Relaxed crystal structures

ZnAu2SnS4 (I-4), relaxed in r2SCAN+rVV10:
{"group": "I-4", "cell": {"a": 5.699, "c": 10.956}, "sites": [["Au", "2a", 0, 0, 0], ["Au", "2c", 0, 0.5, 0.25], ["Zn", "2b", 0, 0, 0.5], ["Sn", "2d", 0, 0.5, 0.75], ["S", "8g", 0.2577, 0.2671, 0.8792]]}

Ag2ZnSnS4 (Pc), relaxed in r2SCAN+rVV10:
{"group": "Pn", "cell": {"a": 8.108, "b": 6.788, "c": 6.59, "beta": 89.94}, "sites": [["Ag", "2a", 0.25, 0.3359, 0], ["Zn", "2a", 0.75, 0.3223, -0.0077], ["Ag", "2a", 0.0023, 0.8376, -0.0002], ["Sn", "2a", 0.5023, 0.824, -0.0074], ["S", "2a", 0.246, 0.3505, 0.3825], ["S", "2a", 0.7584, 0.319, 0.3464], ["S", "2a", 0.013, 0.837, 0.3824], ["S", "2a", 0.4884, 0.813, 0.3585]]}

Ag2ZnSnS4 (Pm), relaxed in r2SCAN+rVV10:
{"group": "Pm", "cell": {"a": 6.554, "b": 3.661, "c": 7.306, "beta": 110.87}, "sites": [["Sn", "1a", 0, 0, 0], ["Zn", "1b", 0.4918, 0.5, -0.0727], ["Ag", "1a", -0.0033, 0, 0.4736], ["Ag", "1b", 0.6188, 0.5, 0.4051], ["S", "1a", 0.7025, 0, 0.1611], ["S", "1b", 0.2026, 0.5, 0.2371], ["S", "1a", 0.2471, 0, 0.8004], ["S", "1b", 0.7532, 0.5, 0.7708]]}
